Relaxed structures: Cmc21 BaZnF4(010) on I-42d SiO2(100)

3 cells of BaZnF4(010) on 2 of SiO2(100), with [10-1] along [001]; the film is strained by +2.6% and −4.6% in the plane and +1.4% along its normal. The learned potential PET-MAD placed the film on the substrate, for up to three pairs of terminations. DFT then relaxed up to 6 Å on each side of the interface, with the rest of the substrate held and the rest of the film rigid, and the same atoms of each slab alone.

The interface (18 Ba, 72 F, 64 O, 32 Si and 18 Zn atoms), relaxed in r2SCAN+rVV10:
204
Lattice="0 7.2981 0 -9.7713 0 0 0 0 53.76" pbc="T T F"
O -5.684 0.757 6.689
O -0.798 0.757 6.689
O -8.704 2.741 7.364
O -3.818 2.741 7.364
Si -5.054 1.635 7.748
Si -0.168 1.635 7.748
Si -7.601 3.279 8.327
Si -2.716 3.279 8.327
O -6.146 2.753 8.477
O -1.26 2.753 8.477
O -9.229 1.015 9.125
O -4.343 1.015 9.125
O -7.909 4.591 9.147
O -3.023 4.591 9.147
O -6.028 6.358 9.804
O -1.142 6.358 9.804
Si -9.73 0.046 10.312
Si -4.845 0.046 10.312
Si -7.282 5.525 10.356
Si -2.396 5.525 10.356
O -8.48 6.47 10.847
O -3.594 6.47 10.847
O -6.803 4.554 11.545
O -1.917 4.554 11.545
O -5.414 0.913 11.552
O -0.528 0.913 11.552
O -8.55 2.737 12.251
O -3.664 2.737 12.251
Si -4.886 1.825 12.778
Si 0 1.825 12.778
Si -7.329 3.649 12.778
Si -2.443 3.649 12.778
O -6.107 2.737 13.305
O -1.221 2.737 13.305
O -9.244 0.912 13.999
O -4.359 0.912 13.999
O -7.856 4.561 13.999
O -2.97 4.561 13.999
O -6.107 6.386 14.693
O -1.221 6.386 14.693
Si -4.886 0 15.221
Si 0 0 15.221
Si -7.329 5.474 15.221
Si -2.443 5.474 15.221
O -8.55 6.386 15.748
O -3.664 6.386 15.748
O -5.413 0.912 16.442
O -0.527 0.912 16.442
O -6.801 4.561 16.442
O -1.916 4.561 16.442
O -8.55 2.737 17.136
O -3.664 2.737 17.136
Si -4.886 1.825 17.663
Si 0 1.825 17.663
Si -7.329 3.649 17.663
Si -2.443 3.649 17.663
O -6.107 2.737 18.191
O -1.221 2.737 18.191
O -9.244 0.912 18.885
O -4.359 0.912 18.885
O -7.856 4.561 18.885
O -2.97 4.561 18.885
O -6.107 6.386 19.579
O -1.221 6.386 19.579
Si -4.886 0 20.106
Si 0 0 20.106
Si -7.329 5.474 20.106
Si -2.443 5.474 20.106
O -8.559 6.383 20.63
O -3.665 6.39 20.644
O -5.474 0.961 21.247
O -0.488 1.001 21.274
O -1.892 4.586 21.34
O -6.825 4.645 21.414
O -3.671 2.782 21.909
O -8.578 2.91 22.157
Si -4.877 1.855 22.437
Si -9.768 1.893 22.523
Si -2.465 3.661 22.533
Si -7.279 3.731 22.678
O -6.072 2.725 23.054
O -1.277 2.706 23.082
O -4.28 0.844 23.547
O -9.215 0.887 23.661
O -3.028 4.519 23.771
O -7.6 4.513 24.05
O -1.364 6.46 24.32
O -6.269 6.652 24.565
Si -4.877 0.077 24.827
Si -0.069 7.261 24.802
Si -2.466 5.435 25.004
Si -7.302 5.578 25.253
O -3.71 6.446 25.406
O -8.759 6.309 25.472
F -5.184 1.326 25.807
F -0.514 0.975 25.97
O -1.909 4.619 26.233
O -6.852 5.106 26.693
F -4.283 3.995 27.022
Ba -2.775 1.952 27.097
F -8.732 2.8 27.212
F -1.967 6.874 27.742
F -4.636 7.162 27.738
F -7.737 0.358 27.873
Ba -0.008 5.054 28.015
Zn -3.412 5.527 27.959
Ba -6.274 2.836 28.161
Zn -6.319 6.3 28.316
Zn -9.32 1.423 28.451
F -1.092 2.587 28.855
F -4.957 5.075 29.223
F -3.964 2.295 29.298
F -7.521 4.984 29.335
F -0.04 7.241 29.607
F -2.297 5.087 29.684
F -5.987 0.244 30.003
F -8.484 2.37 29.983
F -3.011 0.242 30.934
F -6.144 2.908 30.912
F -9.682 4.917 30.866
Zn -4.609 1.486 30.951
Zn -7.875 3.98 31.043
Zn -1.367 6.401 30.954
Ba -1.335 2.856 31.743
Ba -4.526 5.344 31.819
Ba -7.782 0.525 31.915
F -0.557 0.408 32.176
F -3.814 2.841 32.176
F -7.071 5.273 32.176
F -5.287 0.53 32.6
F -8.544 2.962 32.6
F -2.03 5.395 32.6
F -2.028 1.745 34.06
F -5.285 4.178 34.06
F -8.542 6.611 34.06
F -7.072 1.626 34.485
F -0.558 4.058 34.485
F -3.815 6.491 34.485
Ba -4.536 1.705 34.841
Ba -7.793 4.138 34.841
Ba -1.278 6.57 34.841
Zn -7.89 0.295 35.685
Zn -1.375 2.728 35.685
Zn -4.633 5.16 35.685
F -9.561 1.462 35.862
F -3.047 3.895 35.862
F -6.304 6.327 35.862
F -2.433 1.153 36.543
F -5.69 3.586 36.543
F -8.947 6.019 36.543
F -7.317 1.153 37.378
F -0.803 3.585 37.378
F -4.06 6.018 37.378
F -4.676 1.464 38.059
F -7.933 3.897 38.059
F -1.419 6.33 38.059
Zn -3.005 0.296 38.236
Zn -6.262 2.729 38.236
Zn -9.519 5.162 38.236
Ba -9.421 1.704 39.079
Ba -2.907 4.137 39.079
Ba -6.164 6.57 39.079
F -2.185 1.624 39.437
F -5.442 4.057 39.437
F -8.699 6.49 39.437
F -6.916 1.746 39.861
F -0.401 4.179 39.861
F -3.659 6.612 39.861
F -0.399 0.529 41.321
F -3.656 2.962 41.321
F -6.913 5.394 41.321
F -5.443 0.409 41.746
F -8.7 2.842 41.746
F -2.186 5.275 41.746
Ba -2.907 0.489 42.102
Ba -6.164 2.921 42.102
Ba -9.421 5.354 42.102
Zn -9.518 1.511 42.928
Zn -3.003 3.944 42.928
Zn -6.261 6.377 42.928
F -7.931 0.246 43.15
F -1.417 2.679 43.15
F -4.674 5.111 43.15
F -4.03 2.415 43.851
F -7.287 4.848 43.851
F -0.772 7.28 43.851
F -5.598 0.042 44.522
F -8.855 2.475 44.522
F -2.341 4.908 44.522
F -2.996 0.311 45.346
F -6.253 2.744 45.346
F -9.51 5.176 45.346
Zn -4.58 1.579 45.618
Zn -7.837 4.012 45.618
Zn -1.323 6.444 45.618
Ba -7.754 0.543 46.127
Ba -1.24 2.975 46.127
Ba -4.497 5.408 46.127
F -0.47 0.549 46.658
F -3.728 2.982 46.658
F -6.985 5.414 46.658
F -5.302 0.476 47.066
F -8.559 2.909 47.066
F -2.045 5.342 47.066

The strained slab of Cmc21 BaZnF4(010) alone (18 Ba, 72 F and 18 Zn atoms), relaxed in r2SCAN+rVV10:
108
Lattice="0 7.2981 0 -9.7713 0 0 0 0 33.6" pbc="T T F"
F -0.358 0.551 6.694
F -3.606 2.973 6.702
F -6.859 5.406 6.694
F -5.283 0.626 7.089
F -8.542 3.063 7.09
F -2.02 5.486 7.09
Ba -6.058 3.041 7.649
Ba -9.309 5.487 7.629
Ba -2.802 0.606 7.653
Zn -9.395 1.661 8.129
Zn -2.876 4.088 8.134
Zn -6.135 6.521 8.13
F -7.804 0.398 8.398
F -1.291 2.822 8.427
F -4.544 5.264 8.41
F -0.622 0.128 9.249
F -7.144 5.002 9.248
F -3.888 2.568 9.252
F -5.572 0.077 9.889
F -8.821 2.505 9.889
F -2.315 4.941 9.892
F -2.962 0.332 10.606
F -6.218 2.769 10.608
F -9.478 5.192 10.611
Zn -4.551 1.596 10.845
Zn -7.809 4.028 10.843
Zn -1.293 6.458 10.843
Ba -7.721 0.563 11.615
Ba -1.206 2.994 11.611
Ba -4.463 5.428 11.617
F -0.476 0.494 12.017
F -3.733 2.927 12.017
F -6.991 5.359 12.017
F -5.207 0.616 12.441
F -8.464 3.049 12.441
F -1.95 5.481 12.441
F -1.947 1.831 13.901
F -5.204 4.264 13.901
F -8.461 6.697 13.901
F -6.992 1.712 14.326
F -0.477 4.144 14.326
F -3.734 6.577 14.326
Ba -4.455 1.791 14.682
Ba -7.712 4.224 14.682
Ba -1.198 6.657 14.682
Zn -7.809 0.381 15.526
Zn -1.295 2.814 15.526
Zn -4.552 5.247 15.526
F -9.481 1.548 15.703
F -2.967 3.981 15.703
F -6.224 6.413 15.703
F -2.353 1.239 16.383
F -5.61 3.672 16.383
F -8.867 6.105 16.383
F -7.237 1.239 17.219
F -0.723 3.672 17.219
F -3.98 6.104 17.219
F -4.596 1.55 17.9
F -7.853 3.983 17.9
F -1.339 6.416 17.9
Zn -2.925 0.382 18.077
Zn -6.182 2.815 18.077
Zn -9.439 5.248 18.077
Ba -9.341 1.791 18.92
Ba -2.827 4.223 18.92
Ba -6.084 6.656 18.92
F -2.105 1.71 19.278
F -5.362 4.143 19.278
F -8.619 6.576 19.278
F -6.835 1.832 19.701
F -0.321 4.265 19.701
F -3.578 6.698 19.701
F -0.319 0.615 21.162
F -3.576 3.048 21.162
F -6.833 5.48 21.162
F -5.363 0.495 21.587
F -8.62 2.928 21.587
F -2.106 5.361 21.587
Ba -2.827 0.575 21.943
Ba -6.084 3.008 21.943
Ba -9.341 5.44 21.943
Zn -9.437 1.597 22.768
Zn -2.923 4.03 22.768
Zn -6.18 6.463 22.768
F -7.851 0.332 22.99
F -1.336 2.765 22.99
F -4.593 5.197 22.99
F -0.692 0.068 23.692
F -3.949 2.501 23.692
F -7.206 4.934 23.692
F -5.518 0.129 24.363
F -8.775 2.561 24.363
F -2.261 4.994 24.363
F -2.916 0.397 25.187
F -6.173 2.83 25.187
F -9.43 5.263 25.187
Zn -4.499 1.665 25.459
Zn -7.756 4.098 25.459
Zn -1.242 6.53 25.459
Ba -7.674 0.629 25.968
Ba -1.16 3.061 25.968
Ba -4.417 5.494 25.968
F -0.39 0.635 26.499
F -3.647 3.068 26.499
F -6.904 5.5 26.499
F -5.222 0.562 26.906
F -8.479 2.995 26.906
F -1.965 5.428 26.906
